Relaxed structures from a DFT study of these cases:
- an O vacancy with added 2 H near the interface of amorphous Al2O3 on β-Ga2O3(-201)
- an O vacancy near the interface of amorphous Al2O3 on β-Ga2O3(-201)

They can include metastable forms and reference structures, such as a clean host or a free molecule. Learned potentials proposed many of the starting structures, and made any amorphous part.

A periodic cell (Al48Ga60H2O161, charge +4), relaxed in r2SCAN:
271
Lattice="10.5862 0 0 0.3246 10.5813 0 0 0 25.3893" pbc="T T T"
Al 0.468 9.916 0.039
Ga 5.977 8.665 0.125
Ga 3.693 6.647 0.231
Ga 7.843 0.129 0.443
Ga 9.895 2.238 0.37
Ga 1.719 4.228 0.414
O 3.403 4.843 0.81
O 5.458 6.933 0.787
O 7.611 9.056 1.031
O 1.016 2.662 1.055
O 0.428 5.506 1.059
O 4.773 9.944 1.095
O 9.601 0.459 1.19
O 6.211 4.008 1.188
O 8.405 6.121 1.167
O 6.67 1.422 1.283
O 3.88 1.888 1.268
O 2.617 7.682 1.279
O 10.493 8.48 1.313
O 1.858 10.416 1.316
O 8.802 3.365 1.403
Ga 6.462 5.872 2.026
Ga 4.345 3.752 2.102
Ga 2.088 1.592 2.235
Ga 1.048 7.165 2.234
Ga 8.701 8.006 2.19
Ga 3.216 9.262 2.171
Ga 5.077 0.783 2.444
Ga 7.28 2.884 2.52
Ga 9.387 4.928 2.475
Ga 10.855 10.095 2.637
O 4.949 5.297 3.139
O 2.772 3.197 3.174
O 7.134 7.34 3.164
O 3.331 0.359 3.308
O 9.908 6.693 3.261
O 5.518 2.507 3.354
O 7.682 4.619 3.37
O 2.074 6.025 3.441
O 4.292 8.181 3.427
O 1.503 8.814 3.409
O 0.645 1.062 3.496
O 9.273 9.425 3.47
O 6.466 10.244 3.526
O 8.336 1.753 3.629
O 10.522 3.914 3.577
Ga 3.789 6.485 3.945
Ga 5.997 8.519 4.005
Ga 1.663 4.347 4.062
Ga 7.809 0.082 4.161
Ga 10.025 2.246 4.157
Ga 9.772 6.86 5.121
Ga 3.215 0.496 5.153
Ga 5.398 2.627 5.204
Ga 7.58 4.744 5.207
Ga 1.402 8.931 5.24
O 4.905 0.947 5.755
O 7.084 3.071 5.794
O 9.272 5.199 5.765
O 0.851 7.272 5.778
O 3.072 9.425 5.791
O 4.234 3.819 5.94
O 1.499 4.466 5.942
O 3.678 6.591 5.869
O 5.88 8.694 5.905
O 7.709 0.243 6.015
O 2.089 1.686 5.982
O 9.887 2.36 6.017
O 6.435 5.932 5.969
O 8.637 8.03 5.972
O 10.823 10.139 6.012
Ga 4.855 5.362 6.913
Ga 1.918 6.209 6.942
Ga 7.065 7.476 6.935
Ga 4.122 8.328 6.929
Ga 0.533 1.11 6.974
Ga 8.128 1.996 7.019
Ga 2.703 3.228 6.956
Ga 10.314 4.117 6.975
Ga 9.255 9.568 6.975
Ga 6.274 10.465 6.971
O 9.336 0.744 8.046
O 0.941 2.869 7.993
O 8.759 3.537 8.047
O 3.115 4.999 7.981
O 0.373 5.626 8.037
O 5.297 7.104 7.975
O 2.561 7.744 7.983
O 7.484 9.216 8
O 4.753 9.856 8.015
O 6.58 1.412 8.057
O 5.86 4.309 8.224
O 1.545 0.078 8.279
O 3.726 2.191 8.254
O 8.073 6.44 8.256
O 10.269 8.538 8.28
Ga 3.272 0.484 8.744
Ga 7.562 4.747 8.691
Ga 9.793 6.837 8.74
Ga 1.414 8.943 8.732
Ga 5.422 2.621 8.787
Ga 0.834 2.989 9.818
Ga 2.99 5.137 9.821
Ga 5.165 7.242 9.81
Ga 7.352 9.367 9.824
Ga 9.235 0.835 9.877
O 0.295 1.367 10.521
O 2.493 3.475 10.453
O 4.658 5.593 10.463
O 6.846 7.709 10.459
O 9.017 9.762 10.545
O 3.168 0.63 10.636
O 10.248 4.165 10.638
O 7.434 4.843 10.603
O 4.037 8.431 10.636
O 1.289 9.085 10.624
O 5.342 2.759 10.688
O 1.841 6.333 10.656
O 9.657 6.973 10.664
O 6.231 10.556 10.669
O 8.105 2.017 10.758
Ga 8.638 3.66 11.51
Ga 7.854 6.552 11.535
Ga 1.417 0.244 11.598
Ga 3.581 2.39 11.628
Ga 0.298 5.71 11.589
Ga 2.494 7.862 11.641
Ga 10.184 8.693 11.611
Ga 4.677 9.955 11.629
Ga 6.508 1.481 11.706
Ga 5.672 4.504 11.692
O 2.043 1.77 12.652
O 4.139 3.933 12.711
O 9.074 5.32 12.66
O 6.351 6.023 12.696
O 2.904 9.608 12.676
O 10.748 10.261 12.656
O 4.781 1.164 12.751
O 6.973 3.247 12.815
O 0.695 7.582 12.784
O 1.301 4.724 12.867
O 5.73 8.881 12.862
O 7.555 0.366 12.959
O 9.699 2.681 13.016
O 3.468 6.865 12.96
O 8.587 7.873 12.963
Ga 9.262 0.809 13.412
Ga 0.999 3.023 13.369
Ga 5.18 7.235 13.447
Ga 7.41 9.246 13.445
Ga 2.989 5.178 13.455
H 9.265 3.185 13.733
Al 9.058 6.351 14.077
Al 2.781 9.768 14.44
Al 4.632 1.186 14.528
Al 6.736 3.328 14.574
Al 0.597 7.788 14.607
O 10.59 6.174 14.983
O 4.438 10.13 14.958
O 6.266 1.704 15.139
O 1.317 0.31 15.169
O 9.253 1.167 15.204
O 0.888 2.988 15.198
O 2.155 8.305 15.209
O 5.623 4.529 15.256
O 2.835 5.101 15.27
O 5.242 7.333 15.323
O 7.247 9.383 15.306
O 3.554 2.324 15.374
O 8.399 3.618 15.418
O 7.888 6.619 15.355
O 9.901 8.846 15.43
H 8.411 4.477 15.879
Al 6.302 6.066 16.015
Al 1.954 1.728 16.051
Al 9.956 2.738 16.132
Al 3.984 3.934 16.136
Al 6.97 0.406 16.167
Al 5.395 8.95 16.214
Al 10.468 10.451 16.214
Al 1.305 5.208 16.421
Al 8.381 8.143 16.39
Al 2.234 8.345 17.036
O 5.499 0.008 17.089
O 10.416 4.227 17.132
O 0.121 1.478 17.18
O 8.292 0.078 17.273
O 1.384 6.81 17.307
O 3.856 9.005 17.302
O 2.503 4.136 17.404
O 6.697 8.063 17.356
O 6.842 5.327 17.517
O 0.951 9.55 17.459
O 2.589 1.031 17.597
O 4.955 3.638 17.687
O 9.261 7.217 17.693
Al 4.002 0.064 17.999
Al 1.037 0.486 18.352
Al 8.226 5.969 18.42
Al 6.609 3.779 18.634
Al 3.638 4.155 18.741
Al 0.275 7.43 18.73
Al 7.753 0.557 18.945
Al 10.196 4.092 18.905
O 8.433 4.231 18.944
O 6.604 1.942 18.962
Al 6.588 8.266 19.152
O 10.621 5.749 19.544
O 2.025 7.955 19.543
O 3.97 5.638 19.598
O 4.363 0.456 19.702
O 4.871 8.367 19.712
O 7.511 9.634 19.724
O 0.449 2.867 19.833
O 7.476 6.818 19.758
O 9.132 0.711 19.934
O 10.237 8.597 19.93
O 1.152 0.169 19.997
O 3.427 2.931 19.997
Al 3.504 7.238 20.132
Al 5.146 2.098 20.186
O 5.828 3.935 20.283
Al 1.894 3.055 20.845
Al 4.387 9.718 20.832
Al 1.176 9.104 20.881
Al 9.031 9.595 20.933
Al 10.511 1.266 20.968
Al 5.021 5.341 21.179
Al 0.292 5.803 21.314
Al 7.976 6.501 21.447
O 1.648 4.658 21.649
O 9.213 5.222 21.839
O 4.075 6.851 21.776
O 2.891 9.382 21.762
O 5.507 1.647 21.901
O 10.581 10.22 21.945
O 1.537 1.81 21.972
O 6.372 6.208 22.047
O 0.902 7.318 21.968
O 8.629 8.036 21.961
O 5.539 9.363 22.091
O 9.482 2.206 22.252
O 8.133 10.579 22.31
O 4.323 4.295 22.512
Al 6.158 0.127 22.743
Al 5.476 7.643 22.832
Al 8.88 3.721 22.927
Al 5.562 3.103 22.959
Al 2.702 4.753 23.108
Al 9.243 0.648 23.257
O 7.16 3.69 23.486
Al 3.096 9.394 23.572
Al 1.74 1.714 23.702
Al 0.999 7.346 23.719
Al 8.627 8.267 23.724
O 6.909 7.933 23.987
O 3.065 0.52 24.089
O 2.141 3.405 24.115
O 2.248 6.117 24.162
O 9.885 7.019 24.23
O 4.271 8.15 24.177
O 1.519 8.933 24.256
O 0.236 1.017 24.367
O 9.754 4.136 24.414
O 9.401 9.721 24.415
O 5.256 2.398 24.509
O 6.197 10.508 24.486
O 8.259 1.662 24.684
Al 4.472 0.907 25.201
Al 6.85 2.842 25.238
Al 9.603 5.646 25.305

A periodic cell (Al48Ga60H2O161, charge +4), relaxed in r2SCAN:
271
Lattice="10.5862 0 0 0.3246 10.5813 0 0 0 25.3893" pbc="T T T"
Al 0.482 9.947 0.037
Ga 5.984 8.695 0.131
Ga 3.694 6.662 0.223
Ga 7.841 0.159 0.429
Ga 9.898 2.261 0.369
Ga 1.707 4.24 0.451
O 3.394 4.864 0.82
O 5.46 6.953 0.78
O 7.621 9.085 1.036
O 1.004 2.678 1.094
O 6.219 4.024 1.146
O 0.424 5.526 1.078
O 4.777 9.958 1.096
O 9.604 0.48 1.187
O 3.899 1.921 1.229
O 8.409 6.147 1.157
O 6.659 1.442 1.252
O 2.62 7.694 1.281
O 10.498 8.497 1.311
O 1.861 10.433 1.317
O 8.831 3.389 1.415
Ga 6.467 5.884 2.006
Ga 4.351 3.76 2.081
Ga 3.227 9.276 2.149
Ga 2.089 1.599 2.233
Ga 1.049 7.181 2.234
Ga 8.701 8.022 2.183
Ga 5.082 0.791 2.402
Ga 7.28 2.896 2.466
Ga 9.393 4.943 2.47
Ga 10.85 10.106 2.634
O 4.953 5.305 3.127
O 2.778 3.202 3.172
O 7.132 7.354 3.156
O 3.329 0.378 3.291
O 5.517 2.519 3.328
O 9.902 6.705 3.261
O 7.675 4.631 3.351
O 2.067 6.031 3.445
O 4.281 8.194 3.43
O 1.493 8.82 3.408
O 0.641 1.066 3.505
O 9.27 9.437 3.473
O 6.453 10.261 3.521
O 8.319 1.77 3.614
O 10.515 3.93 3.595
Ga 3.787 6.49 3.928
Ga 5.992 8.531 3.987
Ga 7.799 0.098 4.144
Ga 10.012 2.254 4.14
Ga 1.663 4.348 4.058
Ga 3.203 0.485 5.134
Ga 9.757 6.852 5.115
Ga 5.384 2.619 5.173
Ga 7.567 4.733 5.184
Ga 1.381 8.922 5.233
O 4.885 0.946 5.748
O 7.061 3.068 5.788
O 9.251 5.195 5.769
O 0.831 7.266 5.787
O 3.048 9.419 5.789
O 4.218 3.8 5.938
O 1.483 4.453 5.944
O 3.657 6.582 5.864
O 5.863 8.689 5.893
O 7.69 0.239 6.005
O 2.079 1.658 5.993
O 9.867 2.348 6.009
O 6.42 5.916 5.958
O 8.622 8.018 5.972
O 10.802 10.124 6.014
Ga 2.687 3.207 6.946
Ga 4.84 5.346 6.891
Ga 1.897 6.194 6.938
Ga 7.046 7.464 6.914
Ga 4.097 8.316 6.914
Ga 0.51 1.09 6.965
Ga 8.105 1.986 7.005
Ga 10.291 4.103 6.967
Ga 9.229 9.562 6.966
Ga 6.252 10.455 6.956
O 5.274 7.086 7.948
O 9.306 0.73 8.047
O 6.557 1.402 8.048
O 0.917 2.838 7.981
O 8.732 3.524 8.035
O 3.089 4.98 7.976
O 2.538 7.724 8.002
O 7.459 9.203 7.99
O 4.726 9.843 8
O 0.351 5.61 8.05
O 5.828 4.303 8.232
O 1.507 0.048 8.302
O 3.697 2.178 8.273
O 8.041 6.426 8.258
O 10.237 8.53 8.281
Ga 3.241 0.461 8.732
Ga 7.537 4.729 8.686
Ga 9.76 6.83 8.728
Ga 5.402 2.607 8.781
Ga 1.375 8.915 8.751
Ga 0.799 2.9 9.798
Ga 2.955 5.096 9.807
Ga 5.152 7.206 9.771
Ga 7.326 9.337 9.815
Ga 9.188 0.789 9.878
O 6.811 7.678 10.44
O 0.258 1.295 10.524
O 2.436 3.445 10.45
O 4.601 5.59 10.468
O 8.989 9.714 10.546
O 3.105 0.601 10.634
O 10.175 4.054 10.589
O 7.382 4.818 10.61
O 4.036 8.431 10.579
O 6.183 10.538 10.62
O 5.324 2.753 10.7
O 1.814 6.285 10.709
O 9.652 6.938 10.662
O 1.236 8.977 10.687
O 8.056 1.982 10.753
Ga 8.564 3.619 11.533
Ga 0.231 5.576 11.478
Ga 7.786 6.521 11.542
Ga 1.361 0.2 11.633
Ga 3.526 2.366 11.623
Ga 2.556 7.841 11.551
Ga 4.641 9.965 11.6
Ga 6.461 1.442 11.679
Ga 5.625 4.489 11.701
Ga 10.107 8.633 11.696
O 9.102 5.29 12.598
O 4.72 1.145 12.707
O 1.992 1.744 12.668
O 4.079 3.921 12.679
O 6.267 6.011 12.683
O 2.841 9.552 12.682
O 10.693 10.221 12.665
O 1.22 4.672 12.842
O 5.634 8.879 12.839
O 7.473 0.311 12.892
O 7.052 3.261 12.909
O 8.43 7.864 12.883
O 9.658 2.58 13.034
O 3.375 6.873 12.972
O 0.297 7.489 13.134
Ga 9.164 0.726 13.408
Ga 0.931 2.982 13.398
Ga 2.907 5.154 13.4
Ga 5.107 7.234 13.426
Ga 7.308 9.221 13.444
H 9.194 3.099 13.708
Al 9.406 6.484 13.85
Al 4.583 1.182 14.494
Al 2.765 9.723 14.459
Al 6.802 3.267 14.702
O 4.409 10.136 14.945
O 6.206 1.651 15.021
Al 0.657 7.703 14.97
O 1.255 0.299 15.133
O 10.665 6.04 15.146
O 8.992 0.911 15.219
O 0.717 2.937 15.218
O 5.599 4.494 15.194
O 2.806 5.072 15.211
O 8.079 6.263 15.162
O 3.487 2.338 15.325
O 5.399 7.364 15.284
O 2.239 8.309 15.345
O 7.269 9.387 15.297
O 9.944 8.804 15.585
H 8.694 5.937 15.846
Al 6.372 5.994 15.824
Al 7.144 0.488 16.025
Al 1.896 1.736 16
O 8.031 3.23 16.137
Al 3.982 3.945 16.086
Al 5.497 9.021 16.23
Al 10.578 10.446 16.155
Al 9.836 2.867 16.33
Al 1.339 5.241 16.436
Al 8.462 8.598 16.757
O 5.583 0.135 17.003
O 10.604 1.462 17.165
O 10.545 4.255 17.226
O 1.362 6.875 17.282
Al 2.34 8.39 17.258
O 3.969 9.091 17.329
O 8.59 10.395 17.323
O 2.652 4.273 17.407
O 6.853 5.441 17.396
O 6.765 8.201 17.434
O 1.021 9.609 17.479
O 2.567 1.099 17.551
O 5.081 3.605 17.608
O 9.246 7.258 17.731
Al 4.075 0.199 17.924
Al 6.936 3.623 17.927
Al 1.027 0.555 18.36
Al 8.144 6.036 18.425
Al 3.811 4.204 18.716
Al 0.291 7.433 18.741
O 8.459 4.297 18.831
O 6.744 2.018 18.865
Al 7.788 0.549 18.956
Al 10.226 4.172 18.967
Al 6.592 8.321 19.223
O 2.149 7.98 19.415
O 4.452 0.524 19.634
O 4.182 5.65 19.624
O 10.678 5.801 19.584
O 4.9 8.428 19.74
O 0.492 2.909 19.833
O 7.462 6.852 19.794
O 7.555 9.665 19.788
O 9.198 0.739 19.898
O 3.504 2.988 19.949
O 10.318 8.634 19.926
O 1.211 0.222 19.995
Al 3.604 7.25 20.135
Al 5.277 2.156 20.197
Al 1.973 3.106 20.822
Al 4.439 9.817 20.821
O 5.864 3.775 20.854
Al 1.239 9.17 20.884
Al 10.559 1.317 20.97
Al 9.087 9.616 20.96
Al 5.042 5.337 21.312
Al 0.335 5.848 21.349
Al 7.99 6.519 21.476
O 1.678 4.692 21.661
O 2.933 9.439 21.743
O 9.25 5.249 21.83
O 4.09 6.887 21.794
O 5.495 1.516 21.878
O 10.628 10.26 21.937
O 1.591 1.864 21.957
O 0.964 7.376 21.956
O 8.684 8.05 21.963
O 6.398 6.257 22.103
O 5.566 9.364 22.087
O 9.521 2.233 22.244
O 7.855 0.01 22.32
Al 5.64 3.151 22.728
O 4.295 4.38 22.674
Al 6.193 0.112 22.755
Al 5.488 7.678 22.847
Al 8.914 3.75 22.921
Al 2.679 4.77 23.17
Al 9.272 0.684 23.264
O 7.207 3.721 23.461
Al 3.124 9.432 23.563
Al 1.757 1.744 23.693
Al 1.023 7.396 23.719
Al 8.65 8.297 23.729
O 6.935 7.98 23.994
O 3.081 0.554 24.078
O 2.084 3.429 24.153
O 2.234 6.158 24.188
O 9.912 7.045 24.221
O 4.284 8.185 24.184
O 1.544 8.98 24.249
O 0.255 1.047 24.364
O 5.291 2.422 24.361
O 9.777 4.167 24.413
O 9.431 9.746 24.413
O 6.224 10.519 24.5
O 8.278 1.691 24.674
Al 4.509 0.989 25.137
Al 6.827 2.896 25.132
Al 9.616 5.676 25.302

A periodic cell (Al48Ga60H2O161, charge +4), relaxed in r2SCAN:
271
Lattice="10.5862 0 0 0.3246 10.5813 0 0 0 25.3893" pbc="T T T"
Al 0.478 9.941 0.045
Ga 5.98 8.691 0.138
Ga 3.692 6.656 0.234
Ga 7.837 0.157 0.433
Ga 9.895 2.253 0.38
Ga 1.703 4.234 0.459
O 3.392 4.856 0.815
O 5.459 6.949 0.779
O 7.623 9.079 1.03
O 1.002 2.669 1.09
O 0.423 5.522 1.078
O 4.774 9.956 1.094
O 9.6 0.475 1.187
O 6.657 1.443 1.248
O 3.897 1.917 1.232
O 6.214 4.022 1.15
O 8.406 6.144 1.162
O 2.614 7.693 1.281
O 10.495 8.493 1.312
O 1.858 10.428 1.318
O 8.824 3.391 1.408
Ga 6.463 5.882 2.015
Ga 4.348 3.757 2.087
Ga 2.086 1.594 2.239
Ga 1.047 7.178 2.242
Ga 8.698 8.019 2.189
Ga 3.224 9.272 2.158
Ga 5.077 0.788 2.41
Ga 7.277 2.895 2.473
Ga 9.388 4.941 2.479
Ga 10.848 10.102 2.641
O 4.948 5.303 3.127
O 2.773 3.201 3.169
O 7.128 7.353 3.156
O 3.326 0.372 3.293
O 5.514 2.514 3.33
O 9.902 6.703 3.266
O 7.673 4.627 3.357
O 2.07 6.027 3.445
O 4.283 8.187 3.429
O 1.493 8.817 3.412
O 0.638 1.064 3.502
O 9.266 9.435 3.471
O 6.454 10.254 3.516
O 8.322 1.763 3.607
O 10.516 3.923 3.589
Ga 3.787 6.486 3.943
Ga 5.99 8.528 4
Ga 7.796 0.095 4.149
Ga 10.01 2.251 4.146
Ga 1.661 4.346 4.064
Ga 3.203 0.479 5.141
Ga 9.76 6.846 5.124
Ga 5.385 2.612 5.18
Ga 7.568 4.728 5.197
Ga 1.383 8.917 5.241
O 4.889 0.937 5.744
O 7.066 3.057 5.783
O 9.257 5.186 5.766
O 0.837 7.258 5.787
O 3.054 9.41 5.786
O 4.223 3.796 5.942
O 1.487 4.45 5.947
O 3.661 6.577 5.873
O 5.865 8.683 5.901
O 7.688 0.231 6.006
O 2.076 1.657 5.987
O 9.868 2.344 6.009
O 6.418 5.915 5.955
O 8.623 8.008 5.98
O 10.8 10.121 6.009
Ga 2.687 3.202 6.949
Ga 4.85 5.338 6.905
Ga 1.901 6.191 6.948
Ga 7.049 7.451 6.929
Ga 4.097 8.313 6.926
Ga 0.509 1.087 6.968
Ga 8.105 1.981 7.011
Ga 10.291 4.098 6.976
Ga 9.229 9.558 6.97
Ga 6.251 10.448 6.963
O 9.304 0.724 8.043
O 6.554 1.396 8.045
O 0.92 2.835 7.981
O 8.738 3.515 8.035
O 3.1 4.977 7.981
O 5.278 7.081 7.957
O 2.537 7.724 8.008
O 7.459 9.192 7.995
O 4.724 9.842 8.004
O 0.354 5.608 8.051
O 5.848 4.296 8.241
O 1.512 0.039 8.289
O 3.697 2.171 8.265
O 8.044 6.402 8.27
O 10.238 8.526 8.279
Ga 3.237 0.461 8.74
Ga 7.558 4.702 8.746
Ga 9.76 6.827 8.732
Ga 5.4 2.603 8.784
Ga 1.372 8.915 8.761
Ga 0.793 2.902 9.802
Ga 2.979 5.087 9.813
Ga 5.169 7.192 9.782
Ga 7.334 9.329 9.822
Ga 9.18 0.803 9.877
O 2.434 3.445 10.449
O 6.826 7.667 10.45
O 0.268 1.277 10.495
O 4.623 5.578 10.485
O 8.992 9.723 10.547
O 3.1 0.598 10.64
O 10.176 4.052 10.597
O 4.055 8.426 10.586
O 6.193 10.531 10.626
O 5.303 2.736 10.69
O 7.412 4.785 10.654
O 1.834 6.28 10.71
O 9.673 6.946 10.663
O 1.238 8.976 10.697
O 8.056 1.99 10.753
Ga 0.239 5.572 11.458
Ga 7.801 6.5 11.546
Ga 2.563 7.845 11.538
Ga 3.506 2.366 11.633
Ga 4.647 9.971 11.597
Ga 1.348 0.22 11.658
Ga 6.464 1.452 11.666
Ga 8.621 3.569 11.678
Ga 5.66 4.459 11.717
Ga 10.099 8.652 11.704
O 9.096 5.324 12.598
O 4.712 1.136 12.705
O 1.964 1.774 12.677
O 4.08 3.916 12.675
O 6.279 6.013 12.709
O 2.849 9.557 12.684
O 10.687 10.223 12.691
O 7.482 0.348 12.923
O 6.956 3.252 12.865
O 1.201 4.699 12.864
O 8.45 7.89 12.872
O 5.651 8.897 12.851
O 3.373 6.883 12.972
O 9.607 2.618 13.057
O 0.299 7.494 13.151
Ga 9.185 0.854 13.336
Ga 0.795 2.992 13.353
Ga 2.907 5.146 13.357
Ga 5.111 7.247 13.404
Ga 7.336 9.247 13.437
Al 9.415 6.491 13.841
Al 2.791 9.721 14.449
Al 4.599 1.174 14.478
Al 6.841 3.245 14.653
Al 0.655 7.73 14.928
O 6.22 1.642 15.029
O 4.429 10.129 14.956
O 1.301 0.294 15.15
O 9.104 0.976 15.222
O 0.742 2.941 15.225
O 5.64 4.47 15.167
O 2.885 5.101 15.189
O 10.682 6.061 15.191
O 8.08 6.353 15.152
O 3.523 2.333 15.322
O 5.386 7.366 15.283
O 2.237 8.309 15.339
O 7.28 9.394 15.309
O 9.954 8.818 15.595
Al 6.373 5.99 15.768
H 8.675 6.219 15.911
Al 1.929 1.76 15.987
Al 4.03 3.931 16.049
Al 7.078 0.476 16.069
Al 9.736 2.573 16.061
Al 10.649 10.427 16.129
O 8.013 3.217 16.151
Al 5.489 9.007 16.227
Al 1.472 5.281 16.368
Al 8.462 8.627 16.756
H 9.861 4.958 16.855
O 5.559 0.124 17.024
O 10.611 1.459 17.171
O 10.505 4.305 17.172
Al 2.346 8.389 17.223
O 1.419 6.852 17.311
O 3.965 9.079 17.334
O 8.568 10.422 17.323
O 2.632 4.234 17.373
O 6.838 5.455 17.355
O 6.776 8.212 17.455
O 1.035 9.598 17.484
O 2.569 1.104 17.553
O 5.078 3.622 17.586
O 9.246 7.212 17.691
Al 4.056 0.189 17.938
Al 6.942 3.621 17.863
Al 1.028 0.559 18.359
Al 8.066 6.082 18.425
Al 3.8 4.205 18.693
O 6.748 2.037 18.845
O 8.451 4.343 18.79
Al 0.323 7.423 18.758
Al 7.794 0.572 18.961
Al 10.188 4.164 19.013
Al 6.572 8.359 19.239
O 2.12 7.97 19.465
O 4.446 0.528 19.641
O 4.164 5.65 19.61
O 10.693 5.784 19.582
O 4.877 8.443 19.742
O 0.504 2.908 19.803
O 7.436 6.884 19.81
O 7.55 9.691 19.796
O 9.207 0.751 19.895
O 3.5 2.993 19.932
O 10.296 8.624 19.916
O 1.211 0.21 19.993
Al 3.596 7.249 20.141
Al 5.276 2.164 20.194
Al 1.976 3.109 20.817
Al 4.424 9.828 20.836
O 5.862 3.778 20.852
Al 1.233 9.153 20.886
Al 10.566 1.299 20.979
Al 9.08 9.615 20.968
Al 5.034 5.333 21.312
Al 0.332 5.847 21.356
Al 7.981 6.524 21.488
O 1.671 4.688 21.661
O 9.241 5.243 21.811
O 4.088 6.881 21.791
O 2.924 9.44 21.755
O 5.492 1.518 21.874
O 1.589 1.865 21.949
O 10.624 10.25 21.933
O 0.948 7.376 21.963
O 8.677 8.053 21.971
O 6.39 6.25 22.109
O 5.569 9.361 22.082
O 9.525 2.233 22.238
O 7.853 0.019 22.318
Al 5.636 3.148 22.734
O 4.284 4.371 22.667
Al 6.191 0.112 22.755
Al 8.909 3.744 22.924
Al 5.482 7.677 22.853
Al 2.672 4.766 23.175
Al 9.267 0.685 23.271
O 7.203 3.717 23.461
Al 3.117 9.431 23.576
Al 1.753 1.742 23.693
Al 1.015 7.393 23.729
Al 8.644 8.293 23.742
O 6.928 7.977 23.996
O 3.078 0.554 24.078
O 2.076 3.425 24.153
O 2.23 6.157 24.186
O 9.903 7.04 24.225
O 4.279 8.184 24.183
O 1.536 8.976 24.253
O 0.252 1.042 24.36
O 5.288 2.419 24.363
O 9.775 4.173 24.405
O 9.428 9.745 24.412
O 6.22 10.517 24.497
O 8.278 1.689 24.672
Al 4.507 0.984 25.143
Al 6.824 2.892 25.141
Al 9.612 5.67 25.309
